Relaxed surfaces of Ni3CuAl4 (P4/mmm)

Miller indices refer to the conventional cell with roughly a = 2.9 Å, c = 11.6 Å. A slab's termination, or an adsorbate's site, needn't be the most stable one. Unless it was free, the lattice is the bulk crystal's, which may come from another functional.

A (110) slab (24 Al, 6 Cu and 18 Ni atoms), relaxed in r2SCAN:
48
Lattice="4.0778 0 0 0 11.5524 0 0 0 24.3346" pbc="T T F"
Al 2.039 1.42 6.998
Al 2.039 4.244 6.983
Cu 0 5.776 7.05
Al 2.039 7.308 6.983
Al 2.039 10.132 6.998
Ni 0 0 7.188
Ni 0 2.819 7.178
Ni 0 8.733 7.178
Ni 2.039 0 9.124
Al 0 1.423 9.112
Ni 2.039 2.856 9.121
Al 0 4.257 9.072
Cu 2.039 5.776 9.126
Al 0 7.295 9.072
Ni 2.039 8.696 9.121
Al 0 10.13 9.112
Ni 0 0 11.143
Ni 0 2.855 11.134
Al 2.039 4.235 11.145
Al 2.039 7.318 11.145
Ni 0 8.697 11.134
Al 2.039 1.42 11.152
Cu 0 5.776 11.152
Al 2.039 10.132 11.152
Ni 2.039 0 13.191
Al 0 1.42 13.183
Ni 2.039 2.855 13.201
Al 0 4.235 13.189
Cu 2.039 5.776 13.183
Al 0 7.318 13.189
Ni 2.039 8.697 13.201
Al 0 10.132 13.183
Ni 0 0 15.21
Al 2.039 1.423 15.223
Ni 0 2.856 15.214
Cu 0 5.776 15.209
Ni 0 8.696 15.214
Al 2.039 10.13 15.223
Al 2.039 4.257 15.262
Al 2.039 7.295 15.262
Ni 2.039 0 17.147
Ni 2.039 2.819 17.157
Ni 2.039 8.733 17.157
Al 0 1.42 17.337
Cu 2.039 5.776 17.285
Al 0 10.132 17.337
Al 0 4.244 17.351
Al 0 7.308 17.351

A (104) slab (24 Al, 6 Cu and 18 Ni atoms), relaxed in r2SCAN:
48
Lattice="2.8835 0 0 0 16.3245 0 0 0 24.4818" pbc="T T F"
Al 1.442 1.935 6.928
Cu 0 4.077 7.074
Al 1.442 6.239 7.102
Al 1.442 10.222 7.131
Al 1.442 14.237 7.077
Ni 0 16.273 7.205
Ni 0 8.22 7.328
Ni 0 12.231 7.295
Cu 0 2.053 9.123
Al 1.442 16.271 9.098
Al 1.442 4.159 9.152
Ni 0 6.145 9.206
Al 1.442 8.183 9.23
Al 1.442 12.231 9.197
Ni 0 14.272 9.196
Ni 0 10.212 9.258
Cu 0 0.005 11.208
Al 1.442 2.124 11.233
Ni 0 4.136 11.182
Al 1.442 6.156 11.216
Ni 0 8.184 11.248
Ni 0 12.224 11.224
Al 1.442 14.226 11.176
Al 1.442 10.197 11.261
Al 1.442 4.116 13.22
Ni 0 6.129 13.234
Al 1.442 12.189 13.249
Al 1.442 0.087 13.306
Ni 0 2.089 13.258
Al 1.442 8.157 13.266
Ni 0 10.177 13.3
Cu 0 14.309 13.274
Ni 0 4.101 15.223
Ni 0 0.042 15.286
Al 1.442 2.083 15.285
Al 1.442 6.13 15.252
Ni 0 8.168 15.276
Al 1.442 10.155 15.329
Cu 0 12.26 15.359
Al 1.442 14.367 15.383
Ni 0 2.082 17.187
Ni 0 6.094 17.154
Ni 0 14.365 17.277
Al 1.442 0.077 17.405
Al 1.442 4.092 17.35
Al 1.442 8.074 17.38
Cu 0 10.236 17.408
Al 1.442 12.379 17.554

A (001) slab (8 Al, 2 Cu and 6 Ni atoms), relaxed in r2SCAN:
16
Lattice="2.8835 0 0 0 5.7669 0 0 0 25.6924" pbc="T T F"
Cu 0 0 7.208
Al 1.442 1.438 8.572
Al 1.442 4.329 8.572
Ni 0 2.883 9.969
Ni 0 0 10.104
Al 1.442 1.455 11.423
Al 1.442 4.312 11.423
Ni 0 2.883 12.839
Ni 0 0 12.854
Al 1.442 1.428 14.269
Al 1.442 4.339 14.269
Ni 0 2.883 15.588
Ni 0 0 15.724
Al 1.442 1.446 17.12
Al 1.442 4.321 17.12
Cu 0 2.883 18.485

A (103) slab (40 Al, 10 Cu and 30 Ni atoms), relaxed in r2SCAN:
80
Lattice="2.8835 0 0 0 28.8644 0 0 0 25.6805" pbc="T T F"
Al 1.442 2.358 7.173
Cu 0 4.383 7.168
Al 1.442 16.734 7.216
Ni 0 14.88 7.702
Ni 0 0.487 7.777
Al 1.442 12.88 7.874
Al 1.442 27.347 7.933
Ni 0 10.96 8.366
Ni 0 25.427 8.445
Al 1.442 8.972 8.466
Al 1.442 23.442 8.512
Ni 0 7.024 8.914
Al 1.442 19.545 8.932
Ni 0 21.503 8.946
Al 1.442 5.052 9.058
Cu 0 17.444 9.179
Cu 0 2.876 9.393
Al 1.442 0.792 9.644
Al 1.442 15.244 9.583
Ni 0 13.26 9.947
Ni 0 27.698 10.022
Al 1.442 11.239 10.251
Al 1.442 25.684 10.332
Ni 0 9.241 10.57
Ni 0 23.689 10.647
Al 1.442 7.244 10.832
Al 1.442 21.686 10.842
Ni 0 19.651 11.027
Ni 0 5.225 11.105
Al 1.442 17.686 11.311
Al 1.442 3.256 11.432
Cu 0 15.587 11.646
Cu 0 1.15 11.716
Al 1.442 13.493 11.909
Al 1.442 27.926 11.99
Ni 0 11.506 12.26
Ni 0 25.951 12.355
Al 1.442 9.512 12.563
Al 1.442 23.961 12.635
Ni 0 7.519 12.84
Ni 0 21.951 12.84
Al 1.442 19.941 13.045
Al 1.442 5.526 13.117
Ni 0 17.952 13.326
Ni 0 3.531 13.42
Al 1.442 15.976 13.691
Al 1.442 1.545 13.772
Cu 0 13.888 13.965
Cu 0 28.315 14.034
Al 1.442 11.782 14.248
Al 1.442 26.216 14.369
Ni 0 9.813 14.575
Ni 0 24.251 14.654
Al 1.442 7.793 14.848
Al 1.442 22.216 14.839
Ni 0 20.213 15.034
Ni 0 5.797 15.111
Al 1.442 18.218 15.348
Al 1.442 3.799 15.429
Ni 0 1.778 15.734
Ni 0 16.204 15.658
Al 1.442 14.246 16.036
Al 1.442 28.658 16.098
Cu 0 12.162 16.287
Cu 0 26.458 16.502
Al 1.442 9.986 16.622
Ni 0 22.399 16.734
Al 1.442 24.357 16.748
Ni 0 8.014 16.766
Al 1.442 6.066 17.214
Ni 0 18.475 17.236
Al 1.442 20.46 17.168
Ni 0 4.078 17.315
Al 1.442 16.555 17.748
Al 1.442 2.158 17.807
Ni 0 14.551 17.904
Ni 0 0.158 17.978
Cu 0 10.655 18.512
Al 1.442 12.68 18.507
Al 1.442 27.168 18.464

A (111) slab (48 Al, 12 Cu and 36 Ni atoms), relaxed in r2SCAN:
96
Lattice="8.1557 0 0 2.0389 11.731 0 0 0 26.1873" pbc="T T F"
Cu 8.155 5.952 7.272
Al 2.061 7.322 7.345
Al 6.095 7.324 7.343
Ni 8.154 8.627 7.745
Ni 4.079 8.678 7.766
Al 2.034 10.033 7.783
Al 6.122 10.036 7.787
Al 4.079 1.049 8.244
Al 8.156 1.03 8.241
Ni 4.081 11.379 8.227
Ni 8.154 11.369 8.226
Al 8.156 3.75 8.602
Ni 2.046 2.355 8.666
Ni 6.111 2.356 8.67
Al 4.079 3.787 8.714
Cu 1.994 5.213 8.85
Cu 6.164 5.218 8.856
Al 4.077 6.743 9.18
Al 8.158 6.884 9.412
Ni 6.09 8.248 9.644
Ni 2.066 8.253 9.646
Al 4.079 9.649 9.89
Al 8.155 9.633 9.879
Ni 2.039 11.045 10.125
Ni 6.118 11.048 10.133
Al 2.04 0.707 10.371
Al 6.116 0.701 10.37
Ni 4.079 2.109 10.615
Ni 8.155 2.123 10.563
Al 2.041 3.499 10.767
Al 6.116 3.498 10.77
Cu 8.156 4.955 11.04
Cu 4.078 4.982 11.072
Al 2.037 6.456 11.29
Al 6.12 6.455 11.292
Ni 4.078 7.802 11.52
Ni 8.155 7.851 11.633
Al 2.045 9.261 11.868
Al 6.111 9.258 11.867
Ni 4.082 10.677 12.098
Ni 8.152 10.668 12.095
Al 8.155 0.35 12.338
Al 4.078 0.356 12.377
Ni 2.038 1.795 12.589
Ni 6.117 1.788 12.588
Al 4.078 3.127 12.838
Al 8.155 3.133 12.823
Cu 2.039 4.625 13.092
Cu 6.117 4.625 13.095
Al 4.077 6.123 13.349
Al 8.157 6.117 13.364
Ni 2.038 7.462 13.599
Ni 6.118 7.456 13.598
Al 4.077 8.894 13.811
Al 8.156 8.9 13.849
Ni 2.043 10.314 14.093
Ni 6.113 10.304 14.09
Al 4.083 11.723 14.321
Al 8.15 11.72 14.319
Ni 8.156 1.4 14.555
Ni 4.077 1.448 14.668
Al 2.036 2.796 14.895
Al 6.119 2.795 14.897
Cu 4.077 4.268 15.115
Cu 8.155 4.295 15.147
Al 2.04 5.752 15.417
Al 6.115 5.751 15.42
Ni 4.077 7.141 15.572
Ni 8.156 7.127 15.625
Al 2.04 8.55 15.817
Al 6.115 8.544 15.816
Ni 4.077 9.933 16.055
Ni 8.156 9.937 16.062
Al 2.04 11.349 16.309
Al 6.115 11.332 16.297
Ni 2.065 1.002 16.543
Ni 6.089 0.997 16.542
Al 8.153 2.366 16.775
Al 4.079 2.508 17.007
Cu 1.992 4.032 17.331
Cu 6.162 4.037 17.338
Al 4.077 5.463 17.473
Ni 2.045 6.894 17.517
Ni 6.11 6.895 17.521
Al 8.156 5.5 17.585
Al 4.077 8.202 17.944
Al 8.156 8.22 17.947
Ni 2.041 9.612 17.962
Ni 6.114 9.602 17.96
Ni 4.077 0.572 18.421
Ni 8.157 0.623 18.442
Al 4.073 10.946 18.4
Al 8.16 10.949 18.404
Al 2.061 1.927 18.845
Al 6.095 1.928 18.842
Cu 8.156 3.298 18.916
